Relaxed structures from a DFT study of a single Cu adatom on W(110) with Ni in a quarter of its top layer

They can include metastable forms and reference structures, such as a clean host or a free molecule. Learned potentials proposed many of the starting structures, and made any amorphous part.

A clean slab (Ni4W60), relaxed in r2SCAN+rVV10 with the first 32 atoms held:
64
Lattice="10.9521 0 0 -3.6507 10.3257 0 0 0 22.2" pbc="T T F"
W 0 0 2
W 2.738 0 2
W 5.476 0 2
W 8.214 0 2
W -0.913 2.581 2
W 1.825 2.581 2
W 4.563 2.581 2
W 7.301 2.581 2
W -1.825 5.163 2
W 0.913 5.163 2
W 3.651 5.163 2
W 6.389 5.163 2
W -2.738 7.744 2
W 0 7.744 2
W 2.738 7.744 2
W 5.476 7.744 2
W 0.913 1.291 4.236
W 3.651 1.291 4.236
W 6.389 1.291 4.236
W 9.127 1.291 4.236
W 0 3.872 4.236
W 2.738 3.872 4.236
W 5.476 3.872 4.236
W 8.214 3.872 4.236
W -0.913 6.454 4.236
W 1.825 6.454 4.236
W 4.563 6.454 4.236
W 7.301 6.454 4.236
W -1.825 9.035 4.236
W 0.913 9.035 4.236
W 3.651 9.035 4.236
W 6.389 9.035 4.236
W 2.7 0.027 6.497
W 8.176 0.027 6.497
W -0.875 2.555 6.497
W 1.843 2.606 6.465
W 4.601 2.555 6.497
W 7.319 2.606 6.465
W 3.634 5.138 6.465
W 9.11 5.138 6.465
W 0.875 5.19 6.497
W 6.351 5.19 6.497
W -2.7 7.718 6.497
W 2.776 7.718 6.497
W 0.017 7.769 6.465
W 5.493 7.769 6.465
W 1.808 10.301 6.465
W 7.284 10.301 6.465
Ni 0.913 1.291 8.444
Ni 6.389 1.291 8.444
Ni -0.913 6.454 8.444
Ni 4.563 6.454 8.444
W 3.651 1.291 8.591
W 9.127 1.291 8.591
W 0 3.872 8.591
W 2.738 3.872 8.588
W 5.476 3.872 8.591
W 8.214 3.872 8.588
W 1.825 6.454 8.591
W 7.301 6.454 8.591
W -1.825 9.035 8.591
W 0.913 9.035 8.588
W 3.651 9.035 8.591
W 6.389 9.035 8.588

A clean slab (Ni4W60), relaxed in PBEsol with the first 32 atoms held:
64
Lattice="10.9275 0 0 -3.6425 10.3025 0 0 0 22.1501" pbc="T T F"
W 0 0 1.995
W 2.732 0 1.995
W 5.464 0 1.995
W 8.196 0 1.995
W -0.911 2.576 1.995
W 1.821 2.576 1.995
W 4.553 2.576 1.995
W 7.285 2.576 1.995
W -1.821 5.151 1.995
W 0.911 5.151 1.995
W 3.642 5.151 1.995
W 6.374 5.151 1.995
W -2.732 7.727 1.995
W 0 7.727 1.995
W 2.732 7.727 1.995
W 5.464 7.727 1.995
W 0.911 1.288 4.226
W 3.643 1.288 4.226
W 6.374 1.288 4.226
W 9.106 1.288 4.226
W 0 3.863 4.226
W 2.732 3.863 4.226
W 5.464 3.863 4.226
W 8.196 3.863 4.226
W -0.911 6.439 4.226
W 1.821 6.439 4.226
W 4.553 6.439 4.226
W 7.285 6.439 4.226
W -1.821 9.015 4.226
W 0.911 9.015 4.226
W 3.643 9.015 4.226
W 6.374 9.015 4.226
W 1.839 2.601 6.447
W 7.303 2.601 6.447
W 3.624 5.125 6.447
W 9.088 5.125 6.447
W 0.018 7.753 6.447
W 5.482 7.753 6.447
W 1.803 10.277 6.447
W 7.267 10.277 6.447
W 2.694 0.027 6.478
W 8.158 0.027 6.478
W -0.873 2.549 6.478
W 4.591 2.549 6.478
W 0.873 5.178 6.478
W 6.337 5.178 6.478
W -2.695 7.7 6.478
W 2.769 7.7 6.478
Ni 0.911 1.288 8.419
Ni 6.374 1.288 8.419
Ni -0.911 6.439 8.419
Ni 4.553 6.439 8.419
W 3.643 1.288 8.567
W 9.106 1.288 8.567
W 0 3.863 8.567
W 2.732 3.863 8.568
W 5.464 3.863 8.567
W 8.196 3.863 8.568
W 1.821 6.439 8.567
W 7.285 6.439 8.567
W -1.821 9.015 8.567
W 0.911 9.015 8.568
W 3.643 9.015 8.567
W 6.374 9.015 8.568

A clean slab (Ni4W60), relaxed in RPBE with the first 32 atoms held:
64
Lattice="11.0765 0 0 -3.6922 10.443 0 0 0 22.4522" pbc="T T F"
W 0 0 2.023
W 2.769 0 2.023
W 5.538 0 2.023
W 8.307 0 2.023
W -0.923 2.611 2.023
W 1.846 2.611 2.023
W 4.615 2.611 2.023
W 7.384 2.611 2.023
W -1.846 5.222 2.023
W 0.923 5.222 2.023
W 3.692 5.222 2.023
W 6.461 5.222 2.023
W -2.769 7.832 2.023
W 0 7.832 2.023
W 2.769 7.832 2.023
W 5.538 7.832 2.023
W 0.923 1.305 4.284
W 3.692 1.305 4.284
W 6.461 1.305 4.284
W 9.23 1.305 4.284
W 0 3.916 4.284
W 2.769 3.916 4.284
W 5.538 3.916 4.284
W 8.307 3.916 4.284
W -0.923 6.527 4.284
W 1.846 6.527 4.284
W 4.615 6.527 4.284
W 7.384 6.527 4.284
W -1.846 9.138 4.284
W 0.923 9.138 4.284
W 3.692 9.138 4.284
W 6.461 9.138 4.284
W 1.864 2.636 6.538
W 7.402 2.636 6.538
W 3.674 5.196 6.538
W 9.212 5.196 6.538
W 0.018 7.858 6.538
W 5.556 7.858 6.538
W 1.828 10.418 6.538
W 7.366 10.418 6.538
W 2.729 0.028 6.571
W 8.268 0.028 6.571
W -0.883 2.583 6.571
W 4.655 2.583 6.571
W 0.883 5.25 6.571
W 6.421 5.25 6.571
W -2.729 7.804 6.571
W 2.809 7.804 6.571
Ni 0.923 1.305 8.57
Ni 6.461 1.305 8.57
Ni -0.923 6.527 8.57
Ni 4.615 6.527 8.57
W 3.692 1.305 8.683
W 9.23 1.305 8.683
W 0 3.916 8.683
W 2.769 3.916 8.684
W 5.538 3.916 8.683
W 8.307 3.916 8.684
W 1.846 6.527 8.683
W 7.384 6.527 8.683
W -1.846 9.138 8.683
W 0.923 9.138 8.684
W 3.692 9.138 8.683
W 6.461 9.138 8.684
